Relaxed structures from a DFT study of interstitial H near the interface of amorphous HfO2 on amorphous InGa3Zn2O8

They can include metastable forms and reference structures, such as a clean host or a free molecule. Learned potentials proposed many of the starting structures, and made any amorphous part.

A periodic cell (Ga30HHf40In10O160Zn20, charge -1), relaxed in r2SCAN:
261
Lattice="11 0 0 0 11 0 0 0 25.96" pbc="T T T"
Ga 0.908 4.842 0.176
O 0.674 1.304 0.334
O 0.798 7.774 0.548
Ga 1.831 9.278 0.51
O 4.241 10.986 0.62
O 4.546 5.72 0.692
O 3.514 8.456 0.873
Zn 4.757 1.878 0.982
O 10.276 5.676 0.998
In 9.725 2.461 1.079
O 7.623 9.977 1.333
Zn 7.257 0.88 1.72
O 1.863 5.439 1.694
O 7.2 5.859 1.703
O 9.199 7.794 1.797
Zn 7.103 7.958 1.76
In 9.743 9.909 1.806
O 1.001 10.28 1.857
Ga 1.394 1.261 2.103
O 6.219 2.604 2.117
Ga 4.506 9.769 2.069
O 3.147 2.004 2.16
Zn 5.76 4.551 2.166
Ga 0.541 6.719 2.242
O 0.562 3.002 2.368
In 3.492 6.749 2.449
O 9.318 0.897 2.459
Ga 8.905 5.526 2.521
O 8.858 3.676 2.572
Zn 2.659 3.805 2.714
O 5.25 8.067 2.824
O 5.732 0.058 2.973
O 1.704 7.86 3.059
O 4.252 4.898 3.368
O 3.319 10.146 3.429
O 10.585 5.806 3.562
Zn 4.036 0.985 3.708
Zn 7.557 2.764 3.671
Ga 1.493 9.645 3.693
Ga 0.183 4.056 3.884
O 10.254 9.599 3.909
O 1.159 0.703 4.005
O 8.149 6.139 4.192
Ga 6.751 10.657 4.442
In 10.082 0.8 4.517
O 1.911 4.256 4.549
In 9.11 7.951 4.53
O 7.145 8.888 4.599
Ga 5.471 7.907 4.686
O 3.441 6.897 4.846
O 8.001 1.02 4.906
O 10.241 2.974 5.032
O 6.558 3.627 5.022
Ga 3.473 5.056 5.167
O 3.687 1.967 5.256
Ga 7.229 5.226 5.5
O 1.591 9.283 5.549
O 5.902 6.46 5.693
O 5.893 0.212 5.974
In 1.903 1.236 6.01
Zn 5.071 2.919 6.149
Ga 2.761 8.026 6.119
O 4.58 8.692 6.316
O 10.826 0.331 6.543
O 9.75 7.92 6.495
Zn 0.044 9.327 6.725
Ga 7.46 1.099 6.771
Ga 10.457 3.412 6.809
O 4.083 4.539 6.845
Ga 4.746 10.374 7.114
O 7.94 5.201 7.225
O 1.078 2.676 7.304
O 10.54 5.168 7.287
Zn 5.66 7.234 7.404
O 3.028 10.997 7.388
O 6.317 2.336 7.549
O 9.106 2.321 7.576
Ga 9.126 6.615 7.634
O 2.043 7.463 7.722
O 8.332 10.76 7.792
Ga 9.947 0.643 8.227
Zn 0.944 5.896 8.265
O 7.404 7.646 8.252
O 5.782 10.415 8.622
In 7.7 3.621 8.651
O 0.393 9.856 8.684
Ga 4.218 4.666 8.78
O 4.559 6.656 8.888
Ga 7.455 9.429 8.864
Ga 2.211 10.348 8.914
Zn 1.768 2.657 9.023
Zn 5.471 1.528 9.162
O 3.779 2.866 9.157
O 10.215 6.915 9.224
Ga 2.865 7.403 9.459
O 6.027 4.617 9.623
O 2.374 5.48 9.607
O 3.477 9.189 9.6
O 1.971 0.785 10.001
Ga 10.725 8.701 10.02
O 9.914 1.039 10.078
O 7.185 2.049 10.064
In 6.345 6.656 10.183
O 8.954 9.349 10.152
O 8.873 4.169 10.455
O 6.436 8.847 10.506
O 1.35 7.866 10.617
Ga 9.564 5.885 10.678
Ga 4.878 9.903 10.69
O 4.882 0.726 10.811
O 1.129 3.153 10.77
Ga 8.29 0.929 11.014
Zn 0.494 0.472 11.162
In 3.344 2.012 11.203
O 8.161 6.869 11.217
Ga 1.845 4.821 11.396
Zn 7.181 3.482 11.505
O 3.543 4.047 11.695
O 10.99 5.351 11.698
Ga 7.964 8.807 11.703
O 5.094 6.715 11.874
O 0.103 9.64 11.885
In 10.245 3.147 11.98
O 7.699 10.685 12.238
O 4.518 9.396 12.412
O 8.311 2.114 12.509
Ga 4.742 5.091 12.511
Ga 1.15 8.082 12.503
O 2.12 6.37 12.839
O 10.988 1.327 12.861
O 2.838 0.987 12.955
O 6.237 4.137 12.975
Zn 5.694 8.082 13.201
O 1.322 3.778 13.342
O 10.603 7.446 13.428
O 7.594 8.265 13.406
Zn 10.36 10.428 13.477
Zn 3.458 10.257 13.645
O 9.729 4.199 13.805
Hf 0.253 5.549 13.856
Hf 7.419 0.825 14.076
Hf 1.576 2.008 14.085
O 2.118 8.654 14.089
O 4.295 5.263 14.368
Zn 8.933 7.495 14.54
O 5.734 2.035 14.695
Hf 3.179 6.939 14.704
O 8.908 10.691 14.753
Hf 5.725 4.029 15.022
O 4.918 7.963 14.988
O 0.488 10.75 15.088
O 8.485 2.156 15.341
O 6.113 10.63 15.293
O 1.658 5.691 15.363
O 3.057 2.494 15.508
O 7.31 5.086 15.581
O 10.065 5.978 15.611
O 3.297 10.613 15.55
O 0.449 2.155 15.778
Hf 9.116 4.118 15.778
Hf 9.943 0.853 16.114
Hf 4.604 1.019 16.105
O 7.947 7.907 16.167
Hf 1.579 9.467 16.153
Hf 6.162 8.877 16.433
O 2.697 7.669 16.616
O 10.991 8.128 16.721
O 5.417 3.928 17.022
O 10.95 4.118 17.032
Hf 0.676 6.222 17.061
Hf 1.833 2.994 17.153
O 10.093 10.398 17.529
O 5.933 1.192 17.624
O 5.461 7.177 17.552
O 8.429 4.279 17.701
Hf 6.834 5.63 17.786
Hf 9.133 8.508 17.751
O 9.513 1.837 17.9
O 3.487 1.882 17.903
O 7.482 9.703 17.924
O 2.167 10.092 17.912
O 2.178 4.838 18.009
O 4.943 9.689 17.981
Hf 3.677 8.077 18.438
O 1.036 1.783 18.577
O 8.226 6.851 18.671
Hf 5.275 2.841 18.797
Hf 10.037 3.652 18.872
O 10.744 5.775 18.885
O 1.647 7.519 18.995
Hf 6.39 10.931 19.231
Hf 10.065 0.427 19.276
Hf 2.647 0.508 19.326
O 6.045 4.785 19.405
O 10.137 8.445 19.559
O 3.821 6.461 19.705
O 6.91 2.092 19.789
Hf 1.774 5.63 19.904
O 4.608 0.919 20.004
O 3.209 9.387 20.14
O 8.349 10.816 20.137
O 8.834 4.527 20.238
O 0.769 10.776 20.185
O 0.709 3.921 20.291
O 4.182 3.431 20.427
Hf 9.452 6.497 20.412
O 9.829 2.103 20.486
Hf 0.98 8.763 20.532
O 6.129 9.743 20.973
O 2.338 1.631 21.146
Hf 4.76 5.297 21.172
Hf 7.649 3.224 21.284
O 0.396 6.789 21.271
O 8.057 7.701 21.297
Hf 0.542 2.357 21.537
O 2.636 5.535 21.75
Hf 8.089 9.635 21.818
Hf 4.35 9.014 21.874
Hf 4.21 1.988 21.993
O 6.665 4.881 21.959
O 5.314 7.161 22.015
O 10.258 9.509 21.959
O 2.234 8.381 22.231
O 9.166 5.743 22.433
O 6.241 2.107 22.48
O 4.181 10.936 22.503
O 4.267 3.957 22.891
Hf 7.263 6.655 22.928
O 8.702 2.859 22.97
O 0.485 3.554 23.113
Hf 1.651 6.644 23.091
H 10.402 7.834 23.08
O 0.388 0.986 23.229
O 7.321 8.669 23.526
O 8.659 10.816 23.498
O 10.965 8.072 23.837
Hf 10.623 10.233 23.775
Hf 9.633 4.453 23.939
O 3.155 1.686 24.008
O 4.308 8.899 24
Hf 7.126 2.158 24.389
O 5.835 5.928 24.438
O 3.144 6.341 24.373
Hf 3.88 10.827 24.541
O 6.04 0.272 24.643
O 0.291 5.804 24.578
Hf 1.27 2.216 24.65
O 8.528 6.385 24.709
Hf 4.188 4.457 24.788
O 1.848 10.158 24.852
O 8.062 3.838 25.161
Hf 7.489 9.99 25.177
O 5.443 2.962 25.365
O 2.362 3.824 25.446
Hf 4.675 7.434 25.354
O 10.696 3.468 25.505
O 9.65 9.46 25.544
Hf 10.014 7.333 25.697
Zn 7.156 5.39 25.825
O 8.201 1.188 25.851
O 6.345 8.349 25.915

A periodic cell (Ga30HHf40In10O160Zn20, charge +1), relaxed in HSE06:
261
Lattice="11 0 0 0 11 0 0 0 25.96" pbc="T T T"
Ga 0.832 4.809 0.232
O 0.666 1.307 0.353
Ga 1.804 9.32 0.53
O 4.501 5.742 0.706
O 4.256 10.987 0.653
O 0.574 7.979 0.771
O 3.456 8.457 0.895
Zn 4.737 1.895 0.997
O 10.247 5.809 0.955
In 9.715 2.422 1.099
O 7.674 9.962 1.309
Zn 7.256 0.851 1.697
O 1.817 5.481 1.688
O 7.173 5.852 1.708
Zn 7.067 7.957 1.795
In 9.751 9.822 1.844
O 1.006 10.33 1.903
Ga 1.387 1.272 2.122
O 6.207 2.606 2.134
Zn 5.712 4.569 2.115
Ga 4.479 9.77 2.09
O 3.133 2.017 2.185
Ga 0.497 6.755 2.267
O 9.041 7.792 2.315
O 0.562 3.011 2.365
In 3.452 6.761 2.443
O 9.329 0.853 2.467
O 8.869 3.7 2.549
Ga 8.883 5.58 2.535
Zn 2.627 3.829 2.709
O 5.202 8.072 2.854
O 5.743 0.045 2.979
O 1.7 7.844 3.13
O 4.221 4.917 3.363
O 3.306 10.163 3.45
O 10.579 5.769 3.545
Zn 7.539 2.837 3.64
Zn 4.021 0.994 3.713
Ga 1.48 9.646 3.716
Ga 0.163 4.049 3.879
O 1.151 0.737 4.05
O 10.279 9.64 3.974
O 8.168 6.057 4.277
In 10.072 0.789 4.506
In 9.04 7.952 4.482
Ga 6.729 10.646 4.458
O 1.893 4.26 4.555
O 7.086 8.882 4.649
Ga 5.429 7.877 4.706
O 8.004 0.972 4.923
O 3.454 6.9 4.873
O 10.248 2.95 5.031
O 6.571 3.583 5.074
Ga 3.448 5.061 5.16
O 3.665 1.941 5.286
Ga 7.205 5.197 5.544
O 1.596 9.301 5.572
O 5.889 6.444 5.713
O 5.861 0.23 5.965
In 1.883 1.224 6.017
Ga 2.748 8.031 6.12
Zn 5.047 2.902 6.168
O 4.562 8.695 6.321
O 9.72 7.895 6.437
O 10.794 0.319 6.544
Zn 0.006 9.312 6.688
Ga 7.434 1.096 6.759
Ga 10.444 3.396 6.801
O 4.06 4.531 6.829
Ga 4.729 10.376 7.104
O 1.038 2.618 7.319
O 10.538 5.141 7.287
O 7.942 5.188 7.257
Zn 5.651 7.237 7.412
O 3.014 10.994 7.384
O 6.314 2.323 7.56
O 9.081 2.325 7.564
Ga 9.117 6.613 7.609
O 2.039 7.438 7.704
O 8.303 10.761 7.774
Ga 9.907 0.648 8.192
O 7.397 7.651 8.225
Zn 0.919 5.903 8.272
O 5.776 10.403 8.591
In 7.684 3.612 8.667
O 0.4 9.823 8.659
Ga 4.209 4.677 8.766
Ga 7.439 9.42 8.845
O 4.539 6.662 8.884
Ga 2.197 10.345 8.908
Zn 1.778 2.661 9.02
Zn 5.475 1.532 9.174
O 3.77 2.885 9.152
O 10.192 6.906 9.198
Ga 2.844 7.397 9.442
O 6.014 4.646 9.556
O 2.363 5.475 9.594
O 3.454 9.182 9.584
O 1.959 0.786 9.98
O 9.899 1.003 10.024
Ga 10.718 8.702 10.006
O 7.174 2.068 10.086
O 8.943 9.333 10.119
In 6.32 6.652 10.185
O 8.862 4.173 10.436
O 6.418 8.845 10.476
O 1.33 7.847 10.595
Ga 9.55 5.882 10.667
Ga 4.855 9.889 10.684
O 4.834 0.708 10.769
O 1.108 3.16 10.753
Ga 8.305 0.951 11.005
Zn 0.477 0.471 11.131
In 3.33 2.006 11.198
O 8.143 6.871 11.165
Ga 1.835 4.816 11.394
Zn 7.24 3.493 11.554
O 3.527 4.032 11.689
O 10.972 5.349 11.684
Ga 7.946 8.822 11.668
O 0.098 9.625 11.849
O 5.089 6.688 11.864
In 10.279 3.164 12.019
O 7.693 10.704 12.202
O 4.508 9.385 12.397
O 8.372 2.117 12.492
Ga 4.721 5.073 12.518
Ga 1.14 8.063 12.488
O 0.01 1.316 12.829
O 2.107 6.356 12.821
O 2.847 0.986 12.941
O 6.22 4.13 12.972
Zn 5.689 8.072 13.187
O 1.291 3.765 13.324
O 10.594 7.438 13.405
O 7.591 8.265 13.356
Zn 10.409 10.427 13.471
Zn 3.447 10.243 13.641
O 9.717 4.218 13.802
Hf 0.251 5.554 13.857
Hf 7.43 0.813 14.078
Hf 1.583 1.994 14.08
O 2.106 8.643 14.073
O 4.298 5.265 14.365
Zn 8.918 7.494 14.508
O 5.752 2.043 14.7
Hf 3.178 6.944 14.703
O 8.935 10.693 14.723
Hf 5.731 4.034 15.032
O 4.919 7.961 14.973
O 0.528 10.771 15.083
O 8.497 2.145 15.326
O 6.124 10.634 15.281
O 1.658 5.699 15.358
O 3.056 2.485 15.491
O 7.319 5.07 15.594
O 10.074 5.968 15.609
O 3.304 10.605 15.555
O 0.442 2.181 15.755
Hf 9.128 4.108 15.787
Hf 9.958 0.853 16.095
Hf 4.613 1.018 16.091
O 7.952 7.921 16.142
Hf 1.59 9.465 16.174
Hf 6.156 8.867 16.431
O 2.712 7.682 16.605
O 0.002 8.12 16.72
O 5.421 3.941 17.032
O 10.953 4.118 17.04
Hf 1.835 3 17.134
Hf 0.674 6.207 17.063
O 5.49 7.168 17.547
O 10.112 10.392 17.503
O 5.93 1.198 17.616
O 8.447 4.277 17.707
Hf 9.127 8.504 17.716
Hf 6.845 5.607 17.805
O 9.532 1.84 17.878
O 3.489 1.888 17.884
O 7.494 9.712 17.894
O 2.168 4.831 17.997
O 4.962 9.668 17.991
O 2.191 10.053 17.951
Hf 3.691 8.05 18.448
O 1.056 1.782 18.557
O 8.252 6.852 18.67
Hf 5.269 2.837 18.798
Hf 10.053 3.651 18.884
O 10.761 5.761 18.913
O 1.651 7.498 18.983
Hf 10.066 0.433 19.244
Hf 6.404 10.938 19.198
Hf 2.645 0.532 19.305
O 6.084 4.741 19.43
O 10.143 8.452 19.536
O 3.829 6.389 19.648
O 6.896 2.076 19.8
Hf 1.785 5.617 19.902
O 4.597 0.91 19.985
O 8.37 10.8 20.114
O 8.843 4.519 20.249
O 3.251 9.27 20.196
O 0.771 10.78 20.164
O 0.726 3.907 20.328
O 4.173 3.437 20.429
Hf 9.459 6.482 20.425
O 9.855 2.09 20.458
Hf 0.911 8.769 20.464
O 6.181 9.768 20.952
O 2.336 1.608 21.143
Hf 4.734 5.31 21.181
Hf 7.595 3.254 21.273
O 0.431 6.836 21.27
O 8.076 7.687 21.309
Hf 0.536 2.311 21.54
O 2.649 5.657 21.75
Hf 4.494 9.073 21.849
Hf 8.143 9.626 21.803
O 10.283 9.492 21.936
Hf 4.189 2.01 21.993
O 6.631 4.898 21.981
O 5.316 7.178 21.979
O 9.15 5.702 22.445
O 2.236 8.551 22.384
O 6.204 2.151 22.502
O 4.227 10.973 22.521
O 8.668 2.821 22.941
O 4.202 3.974 22.894
Hf 7.247 6.667 22.925
O 0.448 3.499 23.129
Hf 1.534 6.644 23.128
O 0.404 0.936 23.246
H 2.123 9.088 23.193
O 7.223 8.695 23.479
O 8.669 10.747 23.503
Hf 10.632 10.155 23.762
Hf 9.602 4.383 23.894
O 0.252 8.155 23.944
O 3.143 1.693 24.03
O 4.326 8.935 23.997
Hf 7.079 2.201 24.402
O 5.774 5.963 24.441
O 3.07 6.382 24.396
O 0.281 5.754 24.542
Hf 3.952 10.872 24.557
O 6.065 0.298 24.683
Hf 1.252 2.2 24.659
O 8.481 6.503 24.705
Hf 4.127 4.486 24.786
O 1.926 10.156 24.857
O 7.987 3.914 25.07
Hf 7.487 9.943 25.154
Hf 4.632 7.455 25.346
O 5.383 2.993 25.39
Hf 10.157 7.344 25.422
O 10.641 3.471 25.533
O 2.306 3.838 25.46
O 9.593 9.395 25.529
Zn 7.167 5.484 25.806
O 8.193 1.278 25.878
O 6.3 8.36 25.955

A periodic cell (Ga30HHf40In10O160Zn20, net moment 1 μB), relaxed in HSE06:
261
Lattice="11 0 0 0 11 0 0 0 25.96" pbc="T T T"
O 6.265 8.393 0.006
Ga 0.851 4.832 0.19
O 0.648 1.348 0.409
Ga 1.8 9.366 0.57
O 4.506 5.748 0.732
O 4.295 10.988 0.666
O 10.27 5.846 0.941
O 0.475 8.104 0.85
O 3.434 8.458 0.906
Zn 4.767 1.889 0.999
In 9.754 2.429 1.112
O 7.732 9.956 1.275
Zn 7.296 0.836 1.687
O 1.821 5.512 1.66
O 7.182 5.851 1.704
Zn 7.076 7.967 1.77
In 9.793 9.797 1.824
O 1.045 10.375 1.961
O 6.22 2.62 2.142
Zn 5.702 4.578 2.076
Ga 4.498 9.771 2.092
Ga 1.411 1.293 2.153
O 3.159 2.027 2.198
Ga 0.506 6.774 2.26
O 0.596 3.032 2.403
In 3.464 6.763 2.444
O 9.01 7.78 2.353
O 9.348 0.847 2.476
Ga 8.894 5.615 2.533
O 8.909 3.727 2.552
Zn 2.617 3.846 2.705
O 5.215 8.076 2.858
O 5.784 0.044 2.975
O 1.723 7.848 3.136
O 4.224 4.914 3.37
O 10.594 5.796 3.546
O 3.346 10.165 3.478
Zn 7.55 2.877 3.612
Zn 4.054 1.005 3.712
Ga 1.513 9.65 3.733
Ga 0.157 4.072 3.894
O 10.293 9.633 3.977
O 1.171 0.753 4.09
O 8.189 6.045 4.3
In 10.085 0.782 4.505
In 9.041 7.955 4.494
Ga 6.747 10.644 4.465
O 1.892 4.28 4.571
Ga 5.434 7.873 4.71
O 7.086 8.879 4.683
O 8.025 0.951 4.946
O 3.471 6.902 4.883
O 10.248 2.958 5.038
O 6.607 3.565 5.093
Ga 3.457 5.059 5.16
O 3.686 1.954 5.286
Ga 7.218 5.192 5.555
O 1.606 9.294 5.585
O 5.897 6.436 5.716
O 5.864 0.231 5.968
In 1.903 1.25 6.024
Ga 2.757 8.023 6.129
Zn 5.068 2.908 6.168
O 4.569 8.69 6.337
O 9.724 7.897 6.451
O 10.799 0.321 6.562
Zn 0.008 9.316 6.687
Ga 7.439 1.095 6.761
Ga 10.444 3.396 6.805
O 4.072 4.531 6.833
Ga 4.735 10.376 7.106
O 1.046 2.634 7.322
O 10.537 5.141 7.292
O 7.943 5.186 7.275
O 3.022 0.001 7.387
Zn 5.655 7.231 7.414
O 6.318 2.317 7.571
O 9.085 2.326 7.576
Ga 9.12 6.611 7.617
O 2.045 7.424 7.71
O 8.299 10.76 7.787
Ga 9.904 0.646 8.197
O 7.399 7.646 8.227
Zn 0.923 5.893 8.275
O 5.773 10.395 8.602
In 7.685 3.605 8.677
O 0.408 9.803 8.664
Ga 4.209 4.669 8.767
Ga 7.441 9.413 8.85
O 4.542 6.657 8.889
Ga 2.198 10.339 8.902
Zn 1.777 2.657 9.026
Zn 5.471 1.534 9.181
O 3.77 2.878 9.155
O 10.195 6.895 9.21
Ga 2.847 7.389 9.447
O 6.011 4.638 9.558
O 2.368 5.464 9.597
O 3.452 9.176 9.583
O 1.953 0.779 9.974
O 9.9 0.99 10.029
Ga 10.721 8.689 10.012
O 7.174 2.058 10.093
O 8.944 9.319 10.122
In 6.319 6.641 10.189
O 8.861 4.16 10.443
O 6.421 8.832 10.476
O 1.335 7.829 10.601
Ga 9.551 5.867 10.676
Ga 4.861 9.885 10.674
O 4.826 0.704 10.771
O 1.116 3.151 10.761
Ga 8.306 0.941 11.011
Zn 0.48 0.45 11.132
In 3.317 1.998 11.206
O 8.142 6.857 11.165
Ga 1.838 4.809 11.401
Zn 7.246 3.48 11.567
O 3.525 4.019 11.697
O 10.971 5.329 11.69
Ga 7.947 8.81 11.671
O 0.09 9.603 11.848
O 5.09 6.67 11.868
In 10.284 3.148 12.037
O 7.69 10.69 12.201
O 4.519 9.374 12.386
O 8.37 2.103 12.498
Ga 4.721 5.057 12.528
Ga 1.134 8.038 12.491
O 10.999 1.294 12.821
O 2.104 6.324 12.821
O 2.825 0.959 12.928
O 6.214 4.107 12.977
Zn 5.691 8.058 13.188
O 1.273 3.725 13.341
O 10.59 7.413 13.405
O 7.596 8.247 13.357
Zn 10.391 10.417 13.465
Zn 3.452 10.224 13.627
O 9.704 4.204 13.809
Hf 0.246 5.526 13.868
Hf 7.416 0.799 14.086
Hf 1.573 1.949 14.103
O 2.105 8.619 14.057
O 4.292 5.245 14.372
Zn 8.916 7.471 14.524
O 5.732 2.02 14.715
Hf 3.174 6.928 14.711
O 8.927 10.682 14.723
Hf 5.722 4.011 15.047
O 4.915 7.94 14.966
O 0.528 10.782 15.062
O 8.478 2.131 15.329
O 6.123 10.614 15.271
O 1.652 5.684 15.362
O 3.04 2.449 15.502
O 3.294 10.583 15.526
O 7.312 5.051 15.592
O 10.068 5.949 15.611
O 0.42 2.179 15.764
Hf 9.121 4.09 15.804
Hf 9.945 0.845 16.1
Hf 4.602 0.982 16.114
O 7.948 7.894 16.15
Hf 1.573 9.454 16.157
Hf 6.154 8.853 16.431
O 2.7 7.676 16.604
O 10.99 8.108 16.71
O 5.401 3.941 17.034
O 10.948 4.112 17.048
Hf 0.665 6.197 17.072
Hf 1.826 2.983 17.155
O 10.094 10.383 17.498
O 5.942 1.203 17.613
O 5.473 7.183 17.554
O 8.434 4.276 17.715
Hf 9.123 8.489 17.736
Hf 6.832 5.615 17.805
O 9.522 1.841 17.872
O 3.49 1.866 17.89
O 4.935 9.707 17.923
O 7.478 9.687 17.898
O 2.168 10.075 17.9
O 2.162 4.83 18.006
Hf 3.665 8.089 18.449
O 1.046 1.769 18.558
O 8.228 6.84 18.675
Hf 5.267 2.829 18.804
Hf 10.049 3.651 18.897
O 10.744 5.76 18.905
O 1.645 7.525 19.007
Hf 10.056 0.431 19.242
Hf 6.398 10.93 19.205
Hf 2.663 0.489 19.322
O 6.063 4.754 19.422
O 10.124 8.414 19.536
O 3.82 6.445 19.67
O 6.904 2.089 19.8
Hf 1.769 5.628 19.912
O 4.618 0.927 19.987
O 3.263 9.417 20.117
O 8.353 10.801 20.107
O 0.751 10.771 20.151
O 0.722 3.898 20.313
O 8.848 4.519 20.269
O 4.182 3.429 20.436
Hf 9.444 6.492 20.442
O 9.865 2.084 20.452
Hf 0.908 8.768 20.527
O 6.136 9.734 20.908
O 2.349 1.587 21.14
Hf 4.728 5.313 21.173
Hf 7.59 3.256 21.283
O 0.395 6.777 21.273
O 8.038 7.668 21.317
Hf 0.554 2.299 21.532
O 2.645 5.566 21.737
Hf 8.094 9.621 21.796
Hf 4.413 9.047 21.864
O 10.218 9.418 21.901
Hf 4.202 2 22
O 6.623 4.901 21.977
O 5.285 7.167 22.008
O 2.325 8.361 22.153
O 6.217 2.147 22.51
O 9.121 5.712 22.493
O 4.25 10.96 22.532
H 1.588 9.682 22.607
O 8.695 2.797 22.919
O 4.229 3.962 22.902
Hf 7.221 6.673 22.944
O 0.491 3.489 23.123
Hf 1.609 6.687 23.088
O 0.37 0.975 23.252
O 7.135 8.717 23.452
O 8.667 10.733 23.464
Hf 10.705 10.126 23.691
Hf 9.662 4.345 23.846
O 3.16 1.7 24.018
O 0.357 8.167 23.959
O 4.262 8.924 24.015
Hf 7.098 2.213 24.409
O 3.092 6.343 24.408
O 0.292 5.768 24.517
O 5.777 5.964 24.465
Hf 3.937 10.86 24.566
O 6.093 0.311 24.703
Hf 1.266 2.166 24.677
O 8.44 6.683 24.743
Hf 4.136 4.477 24.781
O 8.007 3.975 24.996
O 1.932 10.314 24.985
Hf 7.512 9.929 25.109
O 5.413 3.003 25.407
Hf 10.19 7.36 25.386
Hf 4.62 7.456 25.354
O 10.658 3.484 25.528
O 2.32 3.819 25.468
O 9.622 9.417 25.463
Zn 7.218 5.521 25.797
O 8.219 1.347 25.898
